Relaxed point defects in GeS2 (P21/c)

Each is one defect in a periodic cell, named by the atoms that it adds and removes. Nearby atoms may have rearranged, and its site needn't be the most stable one. Unless it was free, the lattice is the bulk crystal's, which may come from another functional.

As in place of one Ge atom (AsGe31S64, charge -1), loosely relaxed in HSE06:
96
Lattice="6.5523 0 11.4484 6.886 0 -11.4385 0 16.1224 0" pbc="T T T"
S 7.33 5.324 -10.236
S 7.905 10.941 -9.082
Ge 5.72 10.526 -8.973
Ge 5.641 4.941 -8.834
Ge 7.935 13.022 -8.333
Ge 7.868 2.484 -8.181
S 5.677 2.845 -8.111
S 8.945 4.159 -7.179
S 8.291 0.584 -7.095
S 5.608 6.334 -7.112
S 4.933 9.89 -6.994
S 6.253 13.399 -6.933
S 10.729 2.69 -4.598
S 7.994 9.977 -4.628
S 7.292 2.634 -4.541
S 4.01 2.752 -4.514
S 5.192 15.546 -4.34
S 8.631 6.424 -4.209
S 4.524 12.011 -4.197
S 11.261 8.54 -3.644
S 4.55 8.457 -3.478
Ge 2.359 8.115 -3.397
S 7.849 13.378 -3.364
Ge 9.025 2.387 -3.199
Ge 5.664 13.668 -3.238
Ge 2.295 2.49 -3.137
Ge 5.678 3.114 -3.088
As 9.019 8.329 -3.057
Ge 7.934 11.22 -2.855
Ge 11.321 10.523 -2.701
Ge 4.586 10.49 -2.59
Ge 11.279 0.049 -2.369
Ge 4.459 0.054 -2.337
S 9.083 0.332 -2.348
S 5.733 5.162 -2.309
S 2.278 0.47 -2.215
Ge 7.948 5.602 -2.24
S 9.04 3.778 -1.521
S 2.225 3.988 -1.524
S 5.604 1.703 -1.375
S 12.317 1.775 -1.401
S 1.514 7.506 -1.424
S 9.58 10.87 -1.366
S 6.344 10.772 -1.309
S 11.734 14.31 -1.25
S 2.887 10.73 -1.172
S 4.879 14.292 -1.244
S 8.42 7.097 -0.8
S 10.576 5.345 1.163
S 8.423 1.832 1.265
S 1.785 1.865 1.27
S 3.852 5.268 1.255
S 7.085 5.263 1.258
S 5.174 8.611 1.408
S 11.876 8.643 1.366
S 1.098 14.411 1.38
S 7.818 14.395 1.363
S 4.442 12.17 1.51
S 11.135 12.179 1.498
S 4.38 15.697 2.246
S 11.092 15.703 2.223
Ge 8.903 16.082 2.349
S 7.758 10.922 2.368
Ge 2.198 16.096 2.354
Ge 8.848 5.597 2.534
Ge 5.574 10.509 2.489
Ge 2.131 5.615 2.602
Ge 5.472 4.897 2.728
Ge 7.774 13.012 3.088
Ge 4.4 13.662 3.133
Ge 11.115 13.672 3.12
Ge 7.695 2.459 3.277
Ge 11.064 8.01 3.345
S 8.875 7.635 3.421
Ge 4.353 8.01 3.396
S 5.509 2.816 3.498
S 2.16 7.66 3.457
S 8.876 4.116 4.184
S 8.156 0.564 4.357
S 5.414 6.329 4.418
S 4.796 9.9 4.481
S 2.698 13.389 4.533
S 6.112 13.41 4.504
S 9.416 13.401 4.522
S 7.164 2.757 6.907
S 8.453 6.249 6.939
S 7.862 9.834 7.081
S 5.263 15.575 7.108
S 4.516 12.086 7.172
S 7.838 13.273 8.141
Ge 5.653 13.679 8.21
Ge 5.457 3.132 8.287
Ge 7.81 11.171 8.845
Ge 7.644 5.624 8.916
S 5.457 5.233 8.986
S 6.085 10.831 10.196

Sb in place of one Ge atom (Ge31S64Sb, charge +1), relaxed in HSE06:
96
Lattice="6.5523 0 11.4484 6.886 0 -11.4385 0 16.1224 0" pbc="T T T"
S 7.371 5.366 -10.272
S 7.967 10.932 -9.002
Ge 5.697 4.963 -8.864
Ge 5.781 10.538 -8.912
Ge 7.902 2.468 -8.252
Ge 7.995 13.033 -8.3
S 5.719 2.87 -8.149
S 9.058 4.117 -7.287
S 8.316 0.598 -7.125
S 5.634 6.316 -7.115
S 4.99 9.88 -6.936
S 6.318 13.419 -6.891
S 3.952 2.669 -4.578
S 10.675 2.712 -4.573
S 7.281 2.768 -4.542
S 8.584 6.136 -4.465
S 7.904 9.868 -4.374
S 5.276 15.529 -4.312
S 4.656 11.963 -4.182
S 4.481 8.472 -3.47
S 11.394 8.52 -3.481
Ge 2.29 8.097 -3.362
Sb 9.084 8.122 -3.313
Ge 2.244 2.426 -3.175
Ge 8.981 2.399 -3.18
S 7.908 13.3 -3.232
Ge 5.696 13.666 -3.186
Ge 5.576 3.052 -3.136
Ge 11.336 10.586 -2.553
Ge 7.889 11.216 -2.567
Ge 7.766 5.465 -2.463
Ge 4.541 10.486 -2.549
S 5.589 5.158 -2.407
Ge 4.443 0.023 -2.334
Ge 11.197 0.042 -2.344
S 2.257 0.401 -2.265
S 8.995 0.367 -2.307
S 2.239 3.93 -1.559
S 8.959 3.869 -1.518
S 5.553 1.714 -1.383
S 12.235 1.762 -1.374
S 1.503 7.458 -1.382
S 8.184 7.355 -1.283
S 9.545 10.585 -1.224
S 6.261 10.7 -1.165
S 4.879 14.277 -1.214
S 11.66 14.303 -1.223
S 2.854 10.78 -1.143
S 3.886 5.397 1.139
S 10.612 5.361 1.148
S 1.803 1.825 1.207
S 8.529 1.815 1.213
S 7.212 5.349 1.153
S 5.2 8.67 1.406
S 11.932 8.661 1.407
S 1.161 14.379 1.387
S 7.878 14.373 1.399
S 4.479 12.189 1.566
S 11.177 12.178 1.568
S 4.434 15.721 2.263
S 11.152 15.711 2.274
Ge 2.243 16.088 2.336
Ge 8.963 16.081 2.349
Ge 2.185 5.629 2.546
Ge 8.908 5.623 2.545
Ge 5.62 10.542 2.538
S 7.805 10.928 2.453
Ge 5.525 4.969 2.562
Ge 7.731 2.47 3.185
Ge 7.83 13.03 3.154
Ge 4.454 13.701 3.175
Ge 11.164 13.688 3.181
S 5.544 2.87 3.257
S 8.917 7.654 3.435
Ge 4.398 8.023 3.38
Ge 11.107 8.022 3.377
S 2.211 7.644 3.483
S 8.861 4.127 4.162
S 8.139 0.6 4.319
S 5.502 6.32 4.314
S 4.829 9.882 4.514
S 2.747 13.438 4.571
S 6.152 13.424 4.559
S 9.467 13.432 4.588
S 7.098 2.713 6.894
S 8.404 6.247 6.948
S 5.155 15.564 7.118
S 7.726 9.799 7.156
S 4.422 12.046 7.263
S 7.766 13.275 8.137
Ge 5.589 13.7 8.237
Ge 5.426 3.099 8.306
Ge 7.644 5.583 8.935
Ge 7.772 11.191 8.877
S 5.456 5.191 9.036
S 6.092 10.847 10.308

Sb in place of one Ge atom (Ge31S64Sb, atomic moments summing to 0.7 μB), relaxed in HSE06:
96
Lattice="6.5523 0 11.4484 6.886 0 -11.4385 0 16.1224 0" pbc="T T T"
S 7.356 5.36 -10.263
S 7.951 10.928 -9.027
Ge 5.676 4.956 -8.863
Ge 5.764 10.53 -8.939
Ge 7.985 13.024 -8.311
Ge 7.891 2.47 -8.232
S 5.703 2.858 -8.156
S 8.997 4.135 -7.241
S 8.31 0.59 -7.119
S 5.623 6.318 -7.121
S 4.964 9.878 -6.965
S 6.306 13.406 -6.905
S 3.929 2.65 -4.568
S 10.659 2.715 -4.562
S 7.249 2.643 -4.543
S 7.847 9.9 -4.467
S 8.58 6.172 -4.373
S 5.204 15.522 -4.318
S 4.605 11.974 -4.169
Ge 2.351 8.124 -3.362
S 4.551 8.448 -3.411
S 7.889 13.357 -3.264
Ge 2.225 2.449 -3.161
Ge 8.96 2.392 -3.17
Sb 9.111 8.194 -3.156
Ge 5.68 13.664 -3.196
Ge 5.572 3.035 -3.137
Ge 11.432 10.528 -2.687
Ge 7.922 11.225 -2.714
Ge 4.603 10.486 -2.535
S 5.564 5.122 -2.422
Ge 7.748 5.504 -2.416
Ge 4.401 0.017 -2.331
Ge 11.231 0.055 -2.344
S 9.032 0.354 -2.297
S 2.219 0.429 -2.236
S 2.203 3.966 -1.559
S 8.892 3.828 -1.504
S 5.522 1.694 -1.38
S 12.254 1.79 -1.374
S 1.501 7.493 -1.401
S 9.616 10.644 -1.363
S 6.338 10.778 -1.203
S 4.856 14.274 -1.219
S 11.706 14.32 -1.226
S 8.05 7.248 -1.103
S 2.908 10.771 -1.128
S 1.807 1.836 1.228
S 3.876 5.332 1.196
S 7.162 5.267 1.222
S 10.585 5.339 1.154
S 8.481 1.817 1.25
S 5.209 8.636 1.412
S 11.916 8.652 1.385
S 1.147 14.386 1.384
S 7.876 14.376 1.387
S 4.484 12.176 1.546
S 11.176 12.181 1.535
S 4.425 15.705 2.259
S 11.139 15.712 2.269
Ge 2.237 16.087 2.341
S 7.806 10.919 2.42
Ge 8.948 16.077 2.361
Ge 5.622 10.523 2.519
Ge 2.162 5.626 2.572
Ge 8.885 5.592 2.562
Ge 5.496 4.926 2.651
Ge 7.825 13.016 3.128
Ge 7.716 2.454 3.242
Ge 4.448 13.679 3.162
Ge 11.16 13.679 3.158
S 5.528 2.839 3.386
S 8.901 7.636 3.425
Ge 4.39 8.02 3.392
Ge 11.091 8.014 3.357
S 2.198 7.655 3.47
S 8.876 4.107 4.194
S 8.149 0.572 4.348
S 5.463 6.319 4.369
S 4.837 9.889 4.503
S 6.155 13.42 4.537
S 2.74 13.417 4.558
S 9.464 13.411 4.563
S 7.089 2.742 6.898
S 8.432 6.28 6.942
S 7.894 9.873 7.125
S 5.211 15.589 7.127
S 4.505 12.096 7.213
S 4.655 8.543 7.798
S 7.834 13.315 8.158
Ge 5.647 13.712 8.237
Ge 5.411 3.129 8.305
Ge 7.629 5.625 8.913
Ge 7.849 11.221 8.88
S 5.439 5.234 8.995
S 6.127 10.882 10.248

Sb in place of one Ge atom (Ge31S64Sb, charge -1), relaxed in HSE06:
96
Lattice="6.5523 0 11.4484 6.886 0 -11.4385 0 16.1224 0" pbc="T T T"
S 7.315 5.274 -10.19
S 7.913 10.899 -9.075
Ge 5.727 10.493 -8.972
Ge 5.632 4.9 -8.779
Ge 7.951 12.98 -8.32
Ge 7.853 2.439 -8.135
S 5.664 2.812 -8.038
S 8.3 0.54 -7.06
S 8.927 4.119 -7.136
S 5.6 6.317 -7.078
S 4.933 9.866 -6.991
S 6.262 13.366 -6.931
S 8.17 10.352 -4.865
S 10.722 2.696 -4.582
S 7.27 2.587 -4.458
S 3.993 2.788 -4.431
S 4.53 11.992 -4.276
S 5.007 15.573 -4.346
S 8.577 6.26 -4.204
S 4.532 8.427 -3.562
Ge 2.335 8.13 -3.432
S 11.274 8.554 -3.433
S 7.749 13.593 -3.306
Ge 5.548 13.698 -3.273
Ge 9.042 2.341 -3.168
Ge 2.252 2.541 -3.085
Ge 5.665 3.057 -2.987
Sb 8.84 8.387 -2.984
Ge 7.975 11.412 -3.022
Ge 4.633 10.466 -2.681
Ge 11.359 10.61 -2.674
Ge 11.365 0.06 -2.366
Ge 4.331 0.031 -2.31
S 9.164 0.298 -2.322
S 2.175 0.528 -2.154
Ge 7.985 5.492 -2.213
S 5.768 5.083 -2.145
S 9.095 3.709 -1.47
S 2.176 4.049 -1.483
S 6.445 10.701 -1.478
S 12.343 1.813 -1.386
S 1.515 7.558 -1.436
S 9.571 11.066 -1.438
S 5.547 1.612 -1.313
S 4.712 14.234 -1.272
S 11.856 14.323 -1.269
S 2.956 10.716 -1.233
S 8.53 7.02 -0.786
S 10.575 5.298 1.21
S 1.753 1.836 1.308
S 8.413 1.8 1.291
S 3.84 5.23 1.29
S 7.094 5.225 1.295
S 7.834 14.365 1.349
S 5.172 8.566 1.423
S 11.867 8.605 1.374
S 1.103 14.378 1.398
S 4.46 12.128 1.499
S 11.152 12.149 1.49
S 4.379 15.672 2.242
S 11.1 15.681 2.228
S 7.762 10.876 2.369
Ge 8.909 16.045 2.361
Ge 2.195 16.063 2.378
Ge 5.577 10.471 2.497
Ge 2.118 5.57 2.641
Ge 8.85 5.552 2.585
Ge 5.466 4.867 2.754
Ge 7.789 12.974 3.067
Ge 4.409 13.63 3.117
Ge 11.135 13.644 3.112
Ge 7.696 2.413 3.309
S 8.87 7.599 3.448
Ge 4.341 7.981 3.411
Ge 11.057 7.985 3.36
S 5.512 2.79 3.523
S 2.149 7.621 3.482
S 8.873 4.07 4.228
S 8.162 0.516 4.376
S 5.399 6.3 4.44
S 4.788 9.871 4.489
S 2.726 13.343 4.533
S 6.129 13.387 4.481
S 9.427 13.368 4.503
S 7.154 2.834 6.925
S 8.393 6.254 6.937
S 7.845 9.857 7.063
S 4.632 12.102 7.14
S 5.34 15.619 7.096
S 7.936 13.302 8.105
Ge 5.754 13.713 8.174
Ge 5.439 3.172 8.305
Ge 7.86 11.206 8.822
Ge 7.601 5.672 8.934
S 5.415 5.27 9.01
S 6.142 10.928 10.205

Nb in place of one Ge atom (Ge31NbS64, charge +1), loosely relaxed in r2SCAN+rVV10:
96
Lattice="6.5523 0 11.4484 6.886 0 -11.4385 0 16.1224 0" pbc="T T T"
S 7.337 5.332 -10.3
S 7.975 10.916 -9.031
Ge 5.671 4.941 -8.866
Ge 5.779 10.518 -8.923
Ge 8.001 13.023 -8.311
Ge 7.89 2.459 -8.234
S 5.69 2.84 -8.143
S 9.021 4.138 -7.268
S 8.322 0.577 -7.116
S 5.626 6.292 -7.098
S 4.982 9.883 -6.926
S 6.318 13.395 -6.892
S 3.964 2.695 -4.615
S 7.279 2.719 -4.601
S 10.692 2.716 -4.605
S 8.663 6.241 -4.436
S 7.82 9.828 -4.396
S 5.309 15.565 -4.306
S 4.617 12.009 -4.149
Ge 2.326 8.123 -3.393
S 4.534 8.486 -3.412
Nb 9.071 8.172 -3.257
Ge 2.268 2.449 -3.186
Ge 8.979 2.42 -3.224
Ge 5.603 3.094 -3.184
S 7.949 13.308 -3.241
Ge 5.722 13.695 -3.173
Ge 11.372 10.499 -2.635
Ge 7.866 11.203 -2.615
S 5.612 5.238 -2.51
Ge 4.541 10.521 -2.506
Ge 7.796 5.559 -2.398
Ge 11.176 0.039 -2.323
Ge 4.481 0.067 -2.313
S 2.281 0.425 -2.25
S 8.972 0.408 -2.273
S 8.997 3.91 -1.552
S 2.282 3.972 -1.575
S 5.57 1.804 -1.382
S 12.251 1.76 -1.364
S 1.486 7.504 -1.412
S 9.526 10.391 -1.334
S 8.215 7.39 -1.194
S 4.932 14.323 -1.179
S 11.611 14.278 -1.212
S 2.844 10.809 -1.101
S 6.268 10.788 -1.129
S 3.878 5.346 1.148
S 1.815 1.845 1.209
S 8.496 1.83 1.225
S 7.161 5.284 1.204
S 10.573 5.342 1.151
S 5.215 8.633 1.413
S 11.918 8.627 1.407
S 1.165 14.375 1.366
S 7.872 14.359 1.387
S 11.163 12.158 1.546
S 4.479 12.176 1.568
S 11.165 15.708 2.241
S 4.458 15.718 2.262
Ge 2.257 16.09 2.325
Ge 8.964 16.08 2.336
Ge 2.153 5.622 2.525
Ge 5.626 10.519 2.541
S 7.821 10.907 2.453
Ge 5.481 4.92 2.628
Ge 8.874 5.6 2.571
Ge 7.712 2.446 3.232
Ge 7.839 13.018 3.157
Ge 4.464 13.691 3.188
Ge 11.169 13.679 3.165
S 5.511 2.824 3.359
S 2.164 7.659 3.437
Ge 4.37 8.01 3.394
Ge 11.088 8.011 3.399
S 8.886 7.648 3.456
S 8.867 4.105 4.202
S 8.158 0.559 4.34
S 5.444 6.298 4.373
S 4.809 9.877 4.528
S 2.745 13.429 4.582
S 6.162 13.405 4.58
S 9.48 13.425 4.595
S 7.112 2.715 6.881
S 8.441 6.265 6.914
S 7.85 9.877 7.098
S 5.115 15.562 7.116
S 4.392 12.028 7.236
S 4.514 8.457 7.872
S 7.748 13.304 8.152
Ge 5.554 13.687 8.234
Ge 5.437 3.096 8.3
Ge 7.656 5.612 8.91
Ge 7.787 11.205 8.876
S 5.463 5.199 9.025
S 6.082 10.798 10.282

Nb in place of one Ge atom (Ge31NbS64, charge -1), loosely relaxed in r2SCAN+rVV10:
96
Lattice="6.5523 0 11.4484 6.886 0 -11.4385 0 16.1224 0" pbc="T T T"
S 7.323 5.297 -10.221
S 7.947 10.939 -9.088
Ge 5.762 10.486 -8.97
Ge 5.646 4.911 -8.796
Ge 7.964 13.027 -8.32
Ge 7.884 2.464 -8.13
S 5.677 2.809 -8.068
S 8.956 4.166 -7.142
S 8.313 0.558 -7.046
S 5.614 6.277 -7.041
S 4.998 9.883 -6.951
S 6.228 13.4 -6.977
S 10.66 2.641 -4.56
S 7.237 2.613 -4.5
S 3.905 2.766 -4.493
S 4.787 15.618 -4.465
S 8.524 6.361 -4.306
S 8.303 9.94 -4.314
S 4.391 11.981 -4.266
S 7.656 13.613 -3.888
Ge 5.538 13.738 -3.472
Ge 2.47 8.129 -3.368
S 4.675 8.464 -3.394
Ge 8.963 2.369 -3.133
Ge 2.204 2.477 -3.09
Ge 5.587 3.069 -3.066
Nb 9.35 8.302 -3.087
Ge 8.311 11.67 -2.695
Ge 11.526 10.328 -2.585
Ge 4.738 10.571 -2.582
Ge 4.314 0.012 -2.353
Ge 7.846 5.572 -2.355
Ge 11.232 0.023 -2.285
S 5.634 5.139 -2.285
S 9.031 0.346 -2.191
S 2.147 0.491 -2.08
S 9.01 3.846 -1.501
S 2.158 3.999 -1.487
S 5.52 1.644 -1.37
S 12.288 1.778 -1.354
S 1.553 7.528 -1.4
S 4.888 14.241 -1.363
S 9.757 9.941 -1.278
S 6.466 11.002 -1.334
S 3.002 10.76 -1.156
S 8.31 7.279 -1.081
S 11.732 14.295 -1.144
S 8.408 1.842 1.237
S 3.845 5.289 1.232
S 7.132 5.268 1.245
S 10.578 5.312 1.189
S 1.817 1.881 1.305
S 7.748 14.376 1.348
S 5.161 8.607 1.376
S 11.962 8.557 1.414
S 1.165 14.413 1.377
S 11.104 12.075 1.45
S 4.472 12.209 1.495
S 11.074 15.675 2.116
S 4.441 15.708 2.31
Ge 8.88 16.066 2.3
S 7.781 10.892 2.359
Ge 2.248 16.103 2.385
Ge 5.583 10.515 2.451
Ge 2.13 5.61 2.615
Ge 8.863 5.591 2.584
Ge 5.477 4.925 2.694
Ge 11.121 13.638 3.028
Ge 7.771 12.989 3.089
Ge 4.425 13.649 3.178
Ge 7.698 2.444 3.275
Ge 4.351 8.036 3.394
Ge 11.112 7.99 3.41
S 5.503 2.839 3.467
S 8.903 7.642 3.459
S 2.15 7.665 3.47
S 8.875 4.097 4.225
S 8.16 0.536 4.343
S 5.436 6.344 4.404
S 4.799 9.932 4.47
S 9.442 13.411 4.48
S 6.128 13.338 4.561
S 2.715 13.375 4.579
S 7.103 2.729 6.904
S 8.521 6.264 6.951
S 7.977 9.854 7.087
S 5.149 15.507 7.159
S 4.401 11.993 7.374
S 4.789 8.376 7.775
S 7.815 13.299 8.115
Ge 5.411 3.114 8.304
Ge 5.615 13.632 8.294
Ge 7.638 5.662 8.917
Ge 7.942 11.2 8.855
S 5.432 5.245 8.957
S 6.254 10.81 10.278

Nb in place of one Ge atom (Ge31NbS64, charge -3), loosely relaxed in r2SCAN+rVV10:
96
Lattice="6.5523 0 11.4484 6.886 0 -11.4385 0 16.1224 0" pbc="T T T"
S 7.313 5.327 -10.256
Ge 5.615 4.924 -8.864
Ge 5.795 10.498 -8.919
S 7.986 10.905 -8.893
Ge 7.852 2.447 -8.2
S 5.642 2.809 -8.172
Ge 7.987 13.015 -8.208
S 8.919 4.132 -7.195
S 8.253 0.565 -7.068
S 5.565 6.255 -7.085
S 4.947 9.866 -6.93
S 6.243 13.419 -6.881
S 3.82 2.657 -4.588
S 10.586 2.721 -4.55
S 7.173 2.528 -4.54
S 8.405 6.181 -4.463
S 4.81 15.542 -4.447
S 8.052 10.095 -4.343
S 4.503 11.958 -4.142
S 7.782 13.66 -3.798
Ge 5.685 13.716 -3.401
Nb 9.153 8.324 -3.345
Ge 5.491 3.027 -3.157
Ge 2.498 8.24 -3.243
S 4.714 8.462 -3.242
Ge 8.89 2.4 -3.125
Ge 2.141 2.459 -3.147
Ge 8.571 11.6 -2.568
Ge 7.613 5.607 -2.53
S 5.408 5.1 -2.442
Ge 4.868 10.581 -2.429
Ge 4.272 16.09 -2.371
Ge 11.244 0.016 -2.3
Ge 1.471 11.398 -2.322
S 9.039 0.393 -2.174
S 2.094 0.476 -2.136
S 2.124 3.997 -1.55
S 8.758 3.898 -1.535
S 10.072 9.542 -1.544
S 5.429 1.654 -1.418
S 12.262 1.828 -1.377
S 7.998 7.341 -1.305
S 1.511 7.542 -1.326
S 4.917 14.261 -1.318
S 6.579 11.045 -1.187
S 11.734 14.349 -1.087
S 3.13 10.767 -1.013
S 10.552 5.316 1.107
S 8.447 1.836 1.24
S 3.819 5.295 1.203
S 7.092 5.311 1.181
S 1.802 1.814 1.258
S 5.154 8.614 1.428
S 12.01 8.594 1.423
S 1.177 14.336 1.43
S 7.782 14.38 1.397
S 11.149 12.1 1.515
S 4.473 12.247 1.559
S 11.095 15.68 2.21
Ge 8.903 16.072 2.34
S 7.79 10.912 2.389
S 4.431 15.708 2.391
Ge 2.231 16.062 2.395
Ge 8.838 5.611 2.501
Ge 5.584 10.533 2.483
Ge 2.116 5.619 2.598
Ge 5.466 4.948 2.657
Ge 7.782 12.996 3.147
Ge 11.141 13.634 3.116
Ge 7.694 2.463 3.255
Ge 4.435 13.646 3.272
S 5.496 2.844 3.398
S 8.887 7.66 3.371
Ge 11.099 8.001 3.381
S 2.144 7.652 3.497
Ge 4.352 8.049 3.46
S 8.842 4.154 4.18
S 8.141 0.573 4.359
S 5.396 6.293 4.417
S 4.83 9.945 4.514
S 6.157 13.342 4.631
S 9.45 13.407 4.551
S 2.731 13.402 4.687
S 7.027 2.761 6.872
S 8.533 6.404 6.995
S 4.293 8.159 7.047
S 5.172 15.431 7.208
S 8.046 10.007 7.309
S 4.512 11.908 7.412
S 7.892 13.412 8.16
Ge 5.354 3.168 8.297
Ge 5.647 13.5 8.412
Ge 5.111 9.891 8.642
S 5.415 5.307 8.929
Ge 7.622 5.717 8.913
S 6.324 11.351 10.461

Nb in place of one Ge atom (Ge31NbS64, charge -2, atomic moments summing to 0.8 μB), loosely relaxed in r2SCAN+rVV10:
96
Lattice="6.5523 0 11.4484 6.886 0 -11.4385 0 16.1224 0" pbc="T T T"
S 7.322 5.3 -10.22
Ge 5.763 10.484 -8.957
S 7.948 10.94 -9.026
Ge 5.637 4.905 -8.806
Ge 7.947 13.035 -8.276
Ge 7.871 2.459 -8.13
S 5.659 2.798 -8.088
S 8.917 4.166 -7.127
S 8.3 0.552 -7.049
S 5.599 6.258 -7.04
S 6.195 13.425 -6.964
S 4.974 9.877 -6.945
S 7.247 2.505 -4.53
S 3.864 2.693 -4.548
S 10.639 2.651 -4.525
S 4.737 15.6 -4.482
S 8.905 6.232 -4.279
S 8.089 9.998 -4.274
S 4.409 11.971 -4.236
S 7.673 13.628 -4.009
Ge 5.595 13.743 -3.513
Ge 2.529 8.16 -3.325
S 4.732 8.483 -3.318
Ge 5.571 3.044 -3.155
Ge 8.94 2.355 -3.099
Ge 2.197 2.451 -3.099
Nb 9.222 8.37 -3.062
Ge 11.606 10.274 -2.566
Ge 8.419 11.703 -2.626
S 5.584 5.149 -2.538
Ge 7.821 5.594 -2.479
Ge 4.825 10.606 -2.526
Ge 4.318 0.001 -2.365
Ge 11.269 0.034 -2.27
S 9.064 0.327 -2.159
S 2.148 0.482 -2.054
S 8.847 3.819 -1.472
S 2.152 3.993 -1.511
S 5.509 1.668 -1.414
S 1.56 7.535 -1.385
S 4.964 14.25 -1.386
S 12.301 1.814 -1.341
S 8.042 7.33 -1.171
S 9.884 9.907 -1.227
S 6.499 11.115 -1.248
S 3.06 10.769 -1.136
S 11.798 14.318 -1.128
S 10.568 5.294 1.171
S 8.389 1.839 1.254
S 1.813 1.878 1.307
S 3.839 5.267 1.255
S 7.108 5.269 1.251
S 12 8.548 1.433
S 5.149 8.604 1.392
S 11.102 12.056 1.441
S 1.152 14.397 1.4
S 7.718 14.377 1.353
S 4.45 12.222 1.508
S 11.054 15.664 2.092
S 4.433 15.708 2.323
Ge 8.864 16.056 2.306
S 7.766 10.892 2.353
Ge 2.24 16.097 2.385
Ge 5.565 10.522 2.452
Ge 2.123 5.608 2.63
Ge 8.857 5.584 2.568
Ge 5.474 4.926 2.723
Ge 11.108 13.625 3.012
Ge 7.755 12.984 3.091
Ge 4.411 13.649 3.199
Ge 7.694 2.44 3.297
S 8.903 7.639 3.431
Ge 4.347 8.039 3.415
Ge 11.114 7.983 3.412
S 5.501 2.841 3.507
S 2.145 7.663 3.485
S 8.87 4.108 4.227
S 8.164 0.528 4.355
S 5.43 6.346 4.431
S 4.796 9.941 4.478
S 9.433 13.4 4.473
S 6.122 13.331 4.574
S 2.708 13.389 4.611
S 7.086 2.708 6.907
S 8.596 6.297 6.969
S 8.019 9.864 7.125
S 5.184 15.516 7.179
S 4.46 11.985 7.4
S 4.709 8.398 7.712
S 7.865 13.327 8.094
Ge 5.405 3.139 8.309
Ge 5.655 13.625 8.305
S 5.448 5.291 8.885
Ge 7.658 5.683 8.903
Ge 8.011 11.244 8.878
S 6.337 10.898 10.293

Nb in place of one Ge atom (Ge31NbS64, atomic moments summing to 0.9 μB), loosely relaxed in r2SCAN+rVV10:
96
Lattice="6.5523 0 11.4484 6.886 0 -11.4385 0 16.1224 0" pbc="T T T"
S 7.309 5.298 -10.314
S 7.96 10.9 -9.026
Ge 5.634 4.922 -8.885
Ge 5.761 10.504 -8.942
Ge 7.991 13.004 -8.301
Ge 7.859 2.454 -8.221
S 5.655 2.822 -8.152
S 8.955 4.147 -7.246
S 8.289 0.566 -7.105
S 5.596 6.284 -7.125
S 4.942 9.866 -6.956
S 6.306 13.376 -6.886
S 7.253 2.632 -4.577
S 3.947 2.675 -4.608
S 10.667 2.675 -4.623
S 8.738 6.333 -4.392
S 7.755 9.836 -4.393
S 5.245 15.543 -4.317
S 4.614 11.982 -4.133
Ge 2.366 8.127 -3.358
S 4.58 8.453 -3.341
Ge 8.971 2.386 -3.206
Ge 2.235 2.453 -3.205
Ge 5.588 3.085 -3.163
Nb 9.15 8.292 -3.167
S 7.932 13.351 -3.249
Ge 5.708 13.686 -3.177
Ge 11.465 10.487 -2.668
Ge 7.898 11.218 -2.674
S 5.612 5.19 -2.487
Ge 7.838 5.565 -2.466
Ge 4.605 10.506 -2.471
Ge 11.222 0.038 -2.339
Ge 4.429 0.051 -2.322
S 2.229 0.429 -2.262
S 9.017 0.35 -2.289
S 2.198 3.96 -1.58
S 8.961 3.839 -1.549
S 5.529 1.76 -1.376
S 12.279 1.78 -1.396
S 1.467 7.5 -1.403
S 9.593 10.47 -1.385
S 8.225 7.342 -1.193
S 4.884 14.306 -1.191
S 11.698 14.292 -1.218
S 2.898 10.793 -1.072
S 6.328 10.848 -1.119
S 3.843 5.291 1.148
S 10.55 5.323 1.118
S 1.794 1.834 1.224
S 8.478 1.814 1.227
S 7.118 5.253 1.18
S 5.21 8.618 1.405
S 11.907 8.621 1.375
S 7.865 14.348 1.381
S 1.154 14.361 1.378
S 11.162 12.16 1.531
S 4.481 12.175 1.57
S 11.155 15.697 2.25
S 4.437 15.709 2.284
Ge 2.235 16.081 2.341
Ge 8.953 16.067 2.338
Ge 2.119 5.599 2.519
Ge 8.842 5.585 2.526
Ge 5.612 10.5 2.538
S 7.81 10.891 2.456
Ge 5.457 4.898 2.624
Ge 7.828 13.003 3.149
Ge 7.698 2.436 3.235
Ge 4.451 13.676 3.201
Ge 11.163 13.663 3.165
S 5.496 2.806 3.372
S 8.857 7.637 3.401
S 2.137 7.65 3.392
Ge 4.343 7.995 3.38
Ge 11.06 7.996 3.359
S 8.85 4.111 4.181
S 8.152 0.549 4.344
S 5.41 6.281 4.364
S 4.785 9.86 4.52
S 2.735 13.402 4.595
S 6.162 13.404 4.577
S 9.472 13.403 4.589
S 7.097 2.736 6.843
S 8.467 6.284 6.922
S 7.923 9.895 7.122
S 5.186 15.568 7.107
S 4.489 12.05 7.219
S 4.646 8.455 7.914
S 7.84 13.321 8.145
Ge 5.639 13.694 8.228
Ge 5.412 3.109 8.259
S 5.42 5.226 8.944
Ge 7.619 5.627 8.891
Ge 7.86 11.229 8.898
S 6.14 10.891 10.288
